Relaxed structures: amorphous SiO2/HfO2 with an oxide layer of 50% B and 50% Ta

Each slab has the added oxide between SiO2 below and HfO2 above. Learned potentials melted, quenched and relaxed it. DFT then relaxed only its middle, for up to 12 steps.

A slab (B4Hf24O112Si24Ta4), relaxed in r2SCAN:
168
Lattice="10.5 0 0 0 10.5 0 0 0 29" pbc="T T F"
O 3.533 9.895 5.117
O 1.272 0.677 5.205
O 3.287 2.171 5.172
O 3.229 7.18 5.466
O 9.991 2.781 5.559
Si 2.821 0.724 5.719
O 2.45 4.68 5.683
O 9.232 0.253 5.908
O 5.011 3.895 5.86
Si 0.002 1.269 5.966
O 7.404 2.807 6.016
Si 3.462 3.5 6.079
Si 3.416 8.642 6.147
Si 2.376 6.126 6.377
Si 8.826 3.444 6.487
O 0.836 6.633 6.539
O 8.62 5.064 6.586
Si 6.089 3.212 6.863
O 1.993 8.897 6.943
O 7.237 9.408 7.034
O 4.726 8.61 7.08
Si 8.752 9.887 7.208
O 3.221 0.674 7.326
O 6.768 6.92 7.28
O 9.786 8.64 7.38
O 0.48 1.343 7.526
Si 0.744 7.982 7.469
O 5.498 1.942 7.686
O 3.233 3.182 7.678
Si 7.53 5.58 7.702
Si 6.188 8.374 7.698
O 6.457 4.384 7.915
O 3.021 6.167 7.892
O 9.069 2.975 8.029
Si 3.953 1.817 8.227
O 8.807 0.345 8.527
Si 9.789 1.639 8.586
O 8.368 5.918 9.045
O 1.079 7.524 9.002
Si 2.521 6.828 9.318
O 6.101 8.312 9.311
O 3.531 8.014 9.748
O 3.824 1.938 9.829
O 10.44 1.712 10.049
O 4.894 10.29 10.21
Si 4.877 8.698 10.292
Si 8.17 5.686 10.61
O 2.424 5.796 10.565
O 6.354 1.965 10.697
Si 4.909 1.258 10.831
O 7.133 4.46 10.801
O 9.572 5.328 11.338
O 7.53 6.989 11.33
Si 7.198 3.046 11.547
Si 10.132 1.845 11.625
O 8.694 2.532 11.738
O 5.001 8.384 11.86
Si 2.477 5.515 12.169
O 0.799 2.741 12.257
O 4.524 1.291 12.377
O 10.039 0.462 12.463
O 2.772 3.953 12.498
B 2.009 2.871 12.842
O 3.776 6.261 12.804
Si 9.977 5.55 12.905
O 1.07 5.942 12.88
Si 7.683 7.473 12.866
O 8.063 9.041 12.946
O 6.625 3.25 13.028
Si 4.724 7.511 13.184
O 8.991 6.734 13.466
O 2.503 1.941 13.738
O 6.261 7.154 13.65
O 9.631 4.307 13.849
Si 4.111 1.68 13.889
Ta 9.107 10.248 13.972
B 5.963 3.616 14.123
O 3.897 8.351 14.296
O 4.752 3.092 14.447
O 7.579 0.49 14.694
O 4.63 0.587 14.926
O 6.509 4.522 15.006
O 9.963 9.038 15.071
O 0.141 0.938 15.243
B 3.637 8.742 15.577
O 0.834 3.227 15.719
B 0.977 1.898 15.846
Hf 9.499 3.938 15.789
Hf 6.18 10.303 16.005
O 2.374 8.958 16.111
O 8.294 2.438 16.206
O 9.148 5.861 16.224
O 7.421 8.716 16.151
O 4.646 8.908 16.499
O 4.096 5.727 16.561
Hf 0.612 9.889 16.593
Ta 5.777 4.893 16.71
O 1.84 1.34 16.781
Ta 8.463 7.408 16.976
O 6.653 6.41 17.292
O 10.198 8.186 17.468
O 6.759 0.742 17.621
O 9.615 0.618 17.901
O 6.916 3.764 17.854
O 9.635 3.556 17.977
O 4.493 3.753 17.965
O 4.134 0.469 18.095
Ta 8.232 2.108 18.083
Hf 3.37 8.984 18.339
Hf 3.057 2.224 18.381
Hf 3.252 5.714 18.429
O 1.926 4.164 18.511
O 1.468 9.828 18.562
O 4.585 7.356 18.677
O 1.938 7.218 18.789
O 8.384 7.287 18.861
Hf 10.475 7.452 19.456
Hf 5.65 0.381 19.594
O 1.54 1.945 19.642
Hf 0.289 3.738 19.599
Hf 0.167 0.412 19.661
O 6.942 2.058 19.703
Hf 5.795 3.812 19.709
Hf 6.344 7.277 19.662
O 6.707 9.246 19.669
O 10.08 5.58 20.036
O 9.481 2.111 20.052
O 4.295 2.163 20.069
O 4.167 5.247 20.11
O 6.862 5.42 20.058
O 4.056 9.444 20.122
O 9.771 9.16 20.183
O 5.492 0.357 21.746
O 5.493 3.854 21.747
O 5.494 7.356 21.743
O 0.243 0.347 21.761
O 0.245 3.849 21.763
O 0.245 7.351 21.764
O 2.965 0.351 21.942
O 2.967 3.854 21.945
O 2.965 7.354 21.94
O 8.217 0.36 21.953
O 8.219 3.857 21.952
O 8.221 7.359 21.952
Hf 4.085 2.103 22.228
Hf 9.335 2.107 22.247
Hf 4.083 5.606 22.227
Hf 9.336 5.607 22.248
Hf 4.083 9.104 22.225
Hf 9.335 9.11 22.246
Hf 1.503 0.35 23.34
Hf 6.744 0.359 23.335
Hf 1.505 3.851 23.342
Hf 6.745 3.858 23.335
Hf 1.503 7.352 23.342
Hf 6.745 7.359 23.332
O 0.213 2.101 23.716
O 5.454 2.11 23.703
O 0.208 5.599 23.721
O 5.453 5.611 23.702
O 0.208 9.107 23.719
O 5.453 9.108 23.699
O 2.655 2.1 23.76
O 7.896 2.11 23.77
O 2.651 5.605 23.76
O 7.893 5.609 23.765
O 2.652 9.099 23.76
O 7.893 9.11 23.766

A slab (B4Hf24O112Si24Ta4), relaxed in r2SCAN:
168
Lattice="10.5 0 0 0 10.5 0 0 0 29" pbc="T T F"
O 6.418 1.572 5.253
O 6.151 4.342 5.279
O 4.098 6.416 5.254
O 1.29 6.825 5.298
O 8.534 3.008 5.426
O 9.166 7.465 5.398
O 7.341 9.453 5.559
O 0.769 2.7 5.825
Si 6.956 3.012 5.822
O 6.619 6.899 5.83
O 4.811 10.078 5.818
O 10.021 4.987 5.888
Si 5.498 5.743 5.886
Si 6.309 0.128 6.012
Si 10.364 6.546 6.028
Si 2.75 7.057 5.993
Si 7.791 7.989 6.113
Si 9.867 3.431 6.233
O 2.774 8.665 6.224
O 2.642 0.963 6.283
Si 3.431 10.082 6.646
Si 2.055 2.389 6.781
O 3.116 3.634 6.801
O 5.06 5.32 7.392
O 2.64 6.227 7.387
O 6.863 2.955 7.455
O 6.517 0.387 7.597
O 10.346 6.828 7.639
Si 3.524 4.917 7.745
O 8.091 8.083 7.72
O 9.66 3.035 7.808
O 1.585 2.335 8.339
O 3.594 10.123 8.253
Si 6.589 1.735 8.482
Si 9.029 7.041 8.559
O 8.13 5.674 8.733
Si 0.247 2.969 8.991
O 5.174 1.966 9.233
O 0.456 4.535 9.341
O 3.367 4.542 9.309
O 7.704 1.471 9.618
Si 3.195 9.575 9.745
O 5.705 6.167 9.842
O 9.738 7.933 9.753
O 3.896 8.123 10.018
O 1.604 9.267 10.029
Si 7.24 5.793 10.12
O 10.352 2.152 10.315
O 1.35 6.675 10.582
Si 0.6 8.111 10.611
O 3.719 0.288 10.715
Si 4.694 1.598 10.743
Si 0.708 5.216 10.777
Si 4.686 6.976 10.842
O 7.123 9.593 10.753
Si 3.338 4.358 10.925
Si 7.417 0.668 10.998
O 7.549 4.498 11.045
O 7.773 7.055 10.983
O 4.019 2.947 11.326
O 1.814 4.282 11.507
O 9.776 5.298 11.521
O 6.033 1.266 11.625
O 3.916 5.745 11.557
B 8.774 4.359 11.66
Si 7.042 8.289 11.696
O 8.762 0.766 11.889
Si 9.901 1.953 11.868
O 5.524 7.8 11.967
O 0.237 8.346 12.183
O 9.029 3.235 12.349
O 0.656 1.754 12.823
O 7.757 8.59 13.098
Si 0.252 8.638 13.764
B 8.267 9.503 13.928
O 9.609 9.84 13.992
O 3.347 3.526 14.069
O 1.632 9.249 14.253
Hf 1.694 2.453 14.41
O 2.961 0.704 14.508
B 4.543 3.517 14.687
O 5.34 4.65 14.703
O 10.201 7.537 14.83
O 8.106 5.048 14.904
O 7.587 10.11 14.929
O 0.285 3.71 15.023
O 8.396 2.339 15.12
B 1.893 10.322 15.114
O 0.751 0.731 15.407
O 5.004 2.413 15.396
O 6.386 7.327 15.701
Hf 9.271 0.739 15.796
Ta 6.517 5.501 15.903
O 1.907 6.919 15.886
Ta 9.184 3.869 15.953
Ta 4.038 0.936 16.149
O 5.386 10.176 16.334
O 2.518 2.404 16.434
O 2.539 9.962 16.403
Hf 6.968 9.034 16.616
Ta 0.113 7.109 16.707
O 10.161 5.338 16.975
O 8.725 7.664 17.123
Hf 3.13 6.441 17.242
O 9.572 2.271 17.327
O 7.648 4.679 17.32
O 5.033 5.484 17.265
O 8.54 10.206 17.331
O 3.913 8.15 17.914
O 2.864 4.544 18.043
O 0.391 8.715 18.025
O 3.777 0.921 18.091
Hf 2.458 2.415 18.402
O 1.419 6.576 18.393
Hf 2.358 9.672 18.402
O 6.762 8.785 18.657
O 1.203 0.808 18.781
Hf 8.928 8.59 18.965
Hf 9.856 1.683 19.231
O 0.806 3.314 19.305
Hf 4.79 4.787 19.253
O 6.271 3.637 19.362
Hf 7.776 4.925 19.421
Hf 1.672 5.045 19.644
O 6.143 6.307 19.613
Hf 5.089 8.141 19.584
O 8.937 6.696 19.844
O 3.583 6.446 19.932
O 3.716 9.668 19.922
O 9.182 10.345 19.911
O 8.862 3.269 19.95
O 3.439 3.381 19.987
O 2.22 1.412 21.596
O 7.47 1.412 21.599
O 2.22 4.914 21.597
O 7.47 4.913 21.599
O 2.221 8.412 21.596
O 7.47 8.41 21.598
O 4.749 1.411 21.794
O 9.997 1.409 21.799
O 4.749 4.91 21.794
O 9.998 4.909 21.797
O 4.748 8.412 21.793
O 9.998 8.409 21.796
Hf 3.637 3.162 22.08
Hf 8.886 3.158 22.085
Hf 3.636 6.661 22.079
Hf 8.886 6.658 22.084
Hf 3.637 10.162 22.081
Hf 8.887 10.157 22.084
Hf 0.973 1.409 23.184
Hf 6.222 1.41 23.184
Hf 0.973 4.908 23.184
Hf 6.223 4.91 23.184
Hf 0.975 8.407 23.183
Hf 6.222 8.41 23.183
O 2.269 3.161 23.552
O 5.077 3.162 23.607
O 7.518 3.162 23.558
O 10.328 3.159 23.612
O 2.27 6.661 23.555
O 5.078 6.661 23.605
O 7.519 6.661 23.558
O 10.33 6.659 23.609
O 2.27 10.16 23.553
O 5.077 10.161 23.606
O 7.519 10.159 23.556
O 10.328 10.158 23.609

A slab (B4Hf24O112Si24Ta4), relaxed in r2SCAN:
168
Lattice="10.5 0 0 0 10.5 0 0 0 29" pbc="T T F"
O 2.559 4.74 5.084
O 4.433 6.752 5.098
O 5.259 4.156 5.154
O 10.474 4.151 5.421
Si 4.066 5.213 5.532
O 2.59 8.597 5.531
O 5.955 1.586 5.639
O 5.133 9.379 5.594
O 7.864 3.404 5.832
O 10.284 9.016 5.809
Si 4.122 8.143 5.937
Si 6.244 3.152 6.018
Si 1.242 4.993 6.036
O 0.971 6.608 6.067
O 7.634 10.082 6.095
Si 1.165 8.214 6.239
Si 6.064 0.06 6.252
Si 9.262 3.897 6.496
Si 8.955 9.348 6.735
O 3.843 5.244 7.131
O 9.126 5.378 7.138
O 8.441 7.936 7.308
O 4.256 7.725 7.535
O 5.896 3.523 7.564
O 1.379 4.453 7.588
O 9.848 2.943 7.711
O 5.434 0.229 7.752
O 1.408 8.662 7.772
O 6.817 6.023 7.912
O 9.446 10.3 7.949
Si 8.358 6.497 7.988
Si 3.867 6.323 8.325
Si 6.134 4.733 8.626
Si 0.545 3.571 8.685
O 1.645 2.288 8.956
Si 2.025 8.594 9.216
Si 5.556 0.428 9.345
O 4.847 5.484 9.313
O 9.213 6.659 9.326
O 2.775 7.1 9.326
O 2.667 10.095 9.352
O 7.215 0.582 9.453
Si 8.729 10.439 9.454
O 4.331 1.541 9.555
Si 2.694 1.225 9.662
O 6.9 3.929 9.789
O 0.292 4.382 10.086
O 0.732 8.554 10.169
O 8.689 8.98 10.222
Si 9.816 7.805 10.327
O 9.719 0.83 10.392
O 5.207 9.799 10.51
O 2.255 1.337 11.207
Si 7.468 3.75 11.281
O 8.623 4.846 11.382
Si 10.188 5.186 11.437
O 8.078 2.31 11.616
O 10.172 6.821 11.555
Si 9.403 1.437 11.862
Si 5.309 10.004 12.134
O 0.136 2.3 12.427
O 6.398 4.071 12.44
O 6.833 10.408 12.37
Si 2.737 0.747 12.597
O 4.352 0.736 12.615
O 2.311 9.67 12.807
O 0.271 4.828 12.903
O 9.192 0.41 13.101
O 4.943 8.788 13.196
B 6.802 5.062 13.303
O 6.091 6.191 13.35
B 0.783 2.211 13.632
O 2.867 6.685 13.576
Si 7.792 10.34 13.68
O 1.992 1.616 13.753
O 7.969 4.941 14.052
O 7.986 8.785 14.063
Ta 2.972 8.53 14.159
B 3.712 6.069 14.467
O 3.816 4.731 14.621
Hf 9.78 4.654 14.612
Hf 6.434 7.712 14.551
O 0.181 2.766 14.764
O 7.09 0.681 14.873
O 4.46 2.096 15.107
O 4.333 7.073 15.263
O 1.565 8.561 15.373
O 3.608 9.943 15.425
Si 4.517 3.611 15.583
O 6.046 3.983 15.891
O 10.28 6.028 15.938
Hf 5.415 0.57 15.958
O 5.895 9.06 16.082
O 6.897 6.666 16.185
O 0.844 0.703 16.374
O 8.931 3.619 16.388
Ta 10.332 2.304 16.845
Ta 2.083 9.834 16.843
O 3.707 3.704 16.998
Hf 7.264 4.832 17.133
B 10.06 6.367 17.22
Hf 5.195 7.651 17.308
O 1.046 3.422 17.591
O 3.217 8.023 17.567
O 5.957 1.305 17.717
O 3.274 0.42 17.828
O 8.915 5.97 17.95
O 0.346 7.149 18.015
O 9.455 1.409 18.223
O 5.669 5.872 18.154
Ta 2.826 3.771 18.627
O 1.261 9.507 18.588
O 5.858 8.732 18.879
O 7.001 3.812 18.979
O 2.454 5.516 19.044
Hf 2.063 7.468 19.192
Hf 5.95 2.028 19.469
O 8.906 8.94 19.49
O 2.285 2.338 19.608
O 4.555 3.635 19.702
Hf 9.296 7.077 19.703
Hf 2.439 0.349 19.792
Hf 9.287 0.297 19.902
Hf 5.826 5.267 20.03
O 3.198 8.93 20.134
O 4.46 0.765 20.404
O 7.536 1.171 20.46
O 7.534 6.394 20.494
O 4.494 6.792 20.517
O 0.577 6.951 20.548
O 0.568 0.778 20.561
Hf 5.087 8.902 20.576
O 2.368 5.073 22.175
O 5.869 5.073 22.176
O 9.37 5.073 22.174
O 2.369 10.322 22.177
O 5.868 10.322 22.177
O 9.371 10.322 22.177
O 2.369 2.347 22.369
O 5.869 2.348 22.371
O 9.366 2.348 22.369
O 2.368 7.599 22.367
O 5.869 7.599 22.37
O 9.368 7.599 22.369
Hf 0.617 1.233 22.659
Hf 4.118 1.233 22.66
Hf 7.618 1.233 22.66
Hf 0.618 6.483 22.657
Hf 4.118 6.484 22.658
Hf 7.618 6.484 22.658
Hf 2.369 3.819 23.758
Hf 5.869 3.82 23.759
Hf 9.368 3.82 23.758
Hf 2.369 9.069 23.759
Hf 5.869 9.069 23.76
Hf 9.37 9.069 23.76
O 0.617 5.114 24.132
O 4.117 5.113 24.132
O 7.62 5.113 24.132
O 0.619 10.364 24.134
O 4.118 10.363 24.135
O 7.618 10.362 24.134
O 0.618 2.672 24.182
O 4.119 2.672 24.185
O 7.618 2.671 24.187
O 0.619 7.921 24.183
O 4.118 7.921 24.184
O 7.619 7.921 24.186

A slab (B4Hf24O112Si24Ta4), relaxed in r2SCAN:
168
Lattice="10.5 0 0 0 10.5 0 0 0 29" pbc="T T F"
O 8.712 0.802 5.148
O 3.571 0.845 5.315
O 0.924 1.578 5.263
O 3.072 6.178 5.304
O 9.361 3.34 5.39
O 2.744 3.464 5.404
O 6.132 10.405 5.546
O 8.337 8.736 5.589
Si 9.87 1.815 5.728
O 0.664 5.128 5.711
Si 2.43 1.911 5.832
O 8.807 6.131 5.8
O 4.128 8.732 5.774
Si 7.721 10.218 5.891
Si 2.249 4.91 5.952
Si 9.651 4.77 6.134
Si 4.583 10.281 6.073
Si 3.612 7.319 6.36
Si 8.448 7.494 6.63
O 4.711 6.505 7.238
O 9.931 1.533 7.331
O 7.008 7.413 7.324
O 2.352 7.602 7.37
O 2.51 1.845 7.459
O 7.852 10.403 7.504
O 2.392 4.998 7.577
O 4.439 0.126 7.676
O 9.295 4.494 7.706
O 9.434 7.773 7.908
O 7.606 2.42 8
O 6.715 4.896 8.088
Si 6.062 6.389 8.099
Si 8.604 1.15 8.185
Si 2.115 6.365 8.409
Si 3.667 1.329 8.478
Si 7.96 3.932 8.459
O 4.771 2.489 8.854
O 0.709 6.491 9.153
Si 10.36 7.875 9.213
O 0.903 9.132 9.266
O 3.263 6.5 9.543
O 5.854 6.955 9.589
O 2.916 0.47 9.699
O 9.024 0.773 9.654
O 8.285 3.94 10.044
Si 4.194 3.376 10.224
O 2.63 3.922 10.188
Si 4.621 6.308 10.388
Si 1.805 9.953 10.371
O 5.036 4.726 10.486
O 9.47 7.89 10.562
O 0.734 0.442 11.106
Si 9.65 0.774 11.129
O 0.182 4.362 11.056
Si 9.219 3.761 11.348
Si 1.726 4.553 11.433
O 2.362 8.805 11.438
O 4.266 2.428 11.546
O 9.366 2.211 11.77
O 4.358 7.044 11.787
O 1.925 6.119 11.866
Si 8.784 8.517 11.876
O 8.881 10.113 11.916
Si 2.839 7.433 12.239
O 7.331 7.976 12.22
O 8.529 4.562 12.565
O 2.173 3.63 12.684
Si 3.29 2.455 12.854
O 2.574 1.002 13.032
O 9.554 7.971 13.276
O 0.557 9.716 13.813
B 8.334 4.513 13.914
O 2.872 7.581 13.871
Si 1.35 0.63 14.064
O 7.213 0.853 14.092
Hf 7.363 7.391 14.133
B 0.017 8.501 14.126
O 4.109 2.903 14.182
O 0.461 1.936 14.269
O 5.459 7.149 14.406
O 7.775 5.545 14.552
O 8.671 3.384 14.662
O 0.12 5.259 14.996
O 0.303 7.745 15.24
O 2.11 0.365 15.454
Ta 7.632 1.825 15.458
Ta 3.983 7.32 15.479
B 0.543 6.385 15.603
Hf 0.081 3.304 15.686
O 7.634 8.429 15.749
O 4.854 9.243 15.74
O 3.96 5.422 15.772
Ta 3.949 3.526 15.975
O 6.189 2.867 16.106
O 2.105 3.423 16.216
O 9.416 1.711 16.431
O 4.196 1.562 16.536
O 2.637 8.464 16.477
Ta 3.466 10.326 16.57
O 1.278 6.323 16.763
O 7.211 0.475 17.003
Hf 6.474 8.882 17.235
O 4.918 7.373 17.485
O 9.993 3.924 17.708
O 10.282 9.793 17.78
O 4.584 3.549 17.906
Hf 1.147 8.398 17.857
Hf 5.768 1.807 18.012
O 5.011 10.281 18.147
O 2.414 0.01 18.18
Hf 9.131 0.797 18.235
Hf 0.96 5.085 18.497
O 10.409 6.999 18.613
O 7.402 7.864 18.625
O 7.54 2.453 18.666
O 2.851 5.634 18.89
O 1.793 3.376 19.232
Hf 4.238 6.961 19.372
O 2.583 8.335 19.361
Hf 8.887 3.614 19.582
O 7.746 5.196 19.623
O 7.853 10.377 19.578
Hf 3.616 3.724 19.656
Hf 8.715 6.895 19.66
Hf 3.677 10.166 19.701
O 4.599 1.717 19.909
O 9.863 1.718 19.926
O 10.289 5.109 20.19
O 4.928 5.248 20.222
O 4.962 8.712 20.22
O 9.558 8.868 20.315
B 8.698 9.913 20.477
O 3.627 3.435 21.798
O 8.882 3.453 21.797
O 3.633 6.924 21.804
O 8.885 6.952 21.796
O 3.626 10.447 21.807
O 8.879 10.441 21.805
O 0.904 3.446 21.999
O 6.156 3.444 21.985
O 0.912 6.947 21.996
O 6.158 6.94 21.987
O 0.905 10.443 22.012
O 6.151 10.445 22.001
Hf 5.035 1.695 22.287
Hf 10.292 1.696 22.29
Hf 5.036 5.19 22.282
Hf 10.292 5.199 22.283
Hf 5.043 8.69 22.285
Hf 10.292 8.693 22.294
Hf 2.376 3.442 23.386
Hf 7.62 3.448 23.378
Hf 2.375 6.938 23.388
Hf 7.626 6.943 23.378
Hf 2.377 10.442 23.395
Hf 7.623 10.445 23.386
O 8.912 5.202 23.748
O 1.225 1.696 23.82
O 3.666 1.695 23.764
O 6.473 1.701 23.811
O 8.912 1.702 23.752
O 1.222 5.196 23.816
O 3.665 5.181 23.758
O 6.471 5.195 23.807
O 1.227 8.688 23.825
O 3.667 8.685 23.752
O 6.476 8.691 23.809
O 8.915 8.694 23.761

A slab (B4Hf24O112Si24Ta4), relaxed in r2SCAN:
168
Lattice="10.5 0 0 0 10.5 0 0 0 29" pbc="T T F"
O 4.519 5.859 5.096
O 6.736 7.377 5.235
O 4.384 8.617 5.198
O 4.951 3.143 5.431
O 5.227 0.574 5.633
O 8.844 5.83 5.574
Si 5.155 7.275 5.619
O 8.979 3.137 5.772
O 2.621 10.382 5.885
O 0.638 4.596 6.03
Si 4.517 4.554 6.087
Si 4.161 9.939 6.104
Si 8.043 7.101 6.17
O 9.036 8.365 6.232
O 8.569 0.456 6.279
O 1.422 2.11 6.34
Si 9.541 4.578 6.289
Si 5.426 1.963 6.448
Si 8.461 1.982 6.794
O 3.075 4.313 6.781
Si 1.598 0.597 6.921
Si 1.624 3.633 6.894
O 6.899 2.22 7.013
Si 9.264 9.726 7.069
O 0.322 10.137 7.113
O 5.689 4.797 7.194
O 5.017 7.252 7.246
O 7.51 6.721 7.668
O 4.37 9.854 7.744
O 4.508 1.939 7.802
O 9.303 4.631 7.923
Si 6.006 6.187 7.966
O 9.339 2.092 8.176
O 2.257 0.732 8.399
O 1.1 3.578 8.447
O 8.564 9.489 8.536
Si 3.866 0.668 8.585
Si 10.008 3.449 8.808
O 5.59 6.193 9.521
O 4.407 0.515 10.101
O 9.888 3.491 10.424
Si 4.816 6.261 10.905
O 3.799 7.549 11.105
O 4.124 4.83 11.162
O 0.846 1.43 11.316
O 1.644 9.377 11.31
O 1.822 3.835 11.411
Si 0.469 2.98 11.502
Si 4.494 0.741 11.676
O 3.892 2.216 11.95
Si 3.306 3.735 11.994
O 5.981 6.334 12.033
Si 2.919 8.614 11.968
Si 0.8 0.033 12.096
O 9.774 10.008 12.083
O 5.991 0.709 12.383
O 8.212 7.786 12.431
O 3.77 9.96 12.42
O 10.393 3.228 13.011
Si 6.755 7.347 12.953
O 5.869 8.678 13.122
Si 9.068 8.997 13.086
O 8.427 4.965 13.22
O 2.256 7.737 13.189
Si 6.396 10.145 13.529
O 3.315 4.061 13.594
O 1.285 0.301 13.667
O 0.462 5.744 13.718
Si 9.911 4.529 13.806
O 7.969 9.948 13.881
O 10.209 8.259 13.976
O 5.595 4.354 14.121
Si 0.981 7.253 14.06
B 4.398 3.668 14.338
O 6.832 6.715 14.495
Ta 7.334 4.647 14.738
O 5.536 0.045 14.91
O 4.369 2.655 15.211
O 7.267 2.734 15.237
O 9.342 4.149 15.323
B 4.409 9.766 15.356
Ta 1.466 0.605 15.589
O 10.413 1.812 15.619
O 1.519 7.214 15.568
O 4.577 8.457 15.574
O 3.324 10.487 15.666
Hf 5.707 7.002 16.238
O 0.512 9.737 16.198
O 7.633 0.64 16.442
Hf 5.735 1.759 16.4
Ta 8.815 2.194 16.477
O 4.385 5.657 16.5
O 7.206 5.34 16.55
B 1.542 6.992 16.875
O 1.873 5.757 17.411
O 1.708 1.097 17.559
O 4.681 2.809 17.839
O 7.101 2.849 17.762
O 1.263 7.926 17.825
O 6.282 8.025 17.881
O 9.359 0.841 18.043
O 9.48 3.364 18.047
O 5.696 0.47 18.066
Hf 3.871 4.689 18.15
O 9.284 5.869 18.178
O 9.206 8.812 18.187
O 2.149 3.575 18.311
Hf 0.529 9.968 18.289
Hf 7.539 10.049 18.338
Ta 7.67 4.72 18.468
Hf 0.496 4.741 18.565
O 5.833 5.25 18.731
O 2.545 9.572 18.973
O 3.813 6.407 19.414
Hf 5.696 2.068 19.524
Hf 2.228 2.053 19.58
Hf 9.294 7.425 19.637
B 3.681 9.97 19.576
Hf 9.302 2.03 19.743
Hf 5.869 7.176 19.698
Hf 2.191 7.553 19.671
O 7.526 0.926 19.836
O 3.927 0.789 19.866
O 0.557 0.924 19.906
O 0.654 6.223 19.899
O 7.649 6.166 19.929
O 4.061 3.397 20.146
O 7.635 3.513 20.097
O 7.467 8.69 20.093
O 0.431 8.754 20.144
O 4.353 8.882 20.125
O 0.458 3.456 20.169
O 2.303 2.309 21.803
O 5.795 2.307 21.805
O 9.29 2.307 21.805
O 2.299 7.565 21.778
O 5.792 7.561 21.782
O 9.291 7.562 21.779
O 2.299 4.836 21.988
O 5.795 4.833 21.999
O 9.295 4.833 21.994
O 2.301 10.092 21.977
O 5.804 10.09 21.98
O 9.299 10.091 21.977
Hf 0.547 3.721 22.286
Hf 4.046 3.718 22.29
Hf 7.544 3.719 22.292
Hf 0.55 8.976 22.257
Hf 4.051 8.973 22.258
Hf 7.55 8.972 22.261
Hf 2.302 1.052 23.381
Hf 5.802 1.051 23.384
Hf 9.3 1.051 23.382
Hf 2.298 6.314 23.367
Hf 5.795 6.314 23.374
Hf 9.296 6.313 23.369
O 0.546 7.605 23.728
O 4.044 7.605 23.736
O 7.544 7.606 23.737
O 0.549 2.347 23.756
O 4.048 2.345 23.765
O 7.544 2.348 23.766
O 0.549 5.166 23.803
O 4.043 5.163 23.811
O 7.547 5.166 23.809
O 0.551 10.403 23.795
O 4.053 10.402 23.795
O 7.553 10.402 23.8
